Relaxed structures: P-3m1 SiTe2(0001) on P-3m1 MgBr2(0001)

1 cell of SiTe2(0001) on 1 of MgBr2(0001), with [2-1-10] along [11-20]; the film is strained by +1.0% and +1.0% in the plane and −1.0% along its normal. The learned potential PET-MAD placed the film on the substrate, for up to three pairs of terminations. DFT then relaxed up to 6 Å on each side of the interface, with the rest of the substrate held and the rest of the film rigid, and the same atoms of each slab alone.

The interface (6 Br, 3 Mg, 2 Si and 4 Te atoms), relaxed in r2SCAN+rVV10:
15
Lattice="3.8236 0 0 -1.9118 3.3114 0 0 0 43.2" pbc="T T F"
Br 1.914 1.105 7.303
Mg 0 0.002 8.806
Br 0.003 2.209 10.3
Br 1.912 1.104 13.56
Mg 0 0 15.058
Br 0 2.208 16.555
Br 1.891 1.084 19.769
Mg 1.891 3.291 21.267
Br -0.022 2.187 22.765
Te 1.869 1.066 26.227
Si -0.031 2.162 27.821
Te 1.888 3.261 29.423
Te 1.91 1.034 32.908
Si 0.003 2.139 34.525
Te 1.916 3.238 36.121

The strained slab of P-3m1 SiTe2(0001) alone (2 Si and 4 Te atoms), relaxed in r2SCAN+rVV10:
6
Lattice="3.8236 0 0 -1.9118 3.3114 0 0 0 23.04" pbc="T T F"
Te 1.861 1.058 6.541
Si -0.041 2.156 8.136
Te 1.876 3.256 9.736
Te 1.887 1.035 13.132
Si -0.02 2.14 14.75
Te 1.893 3.239 16.346
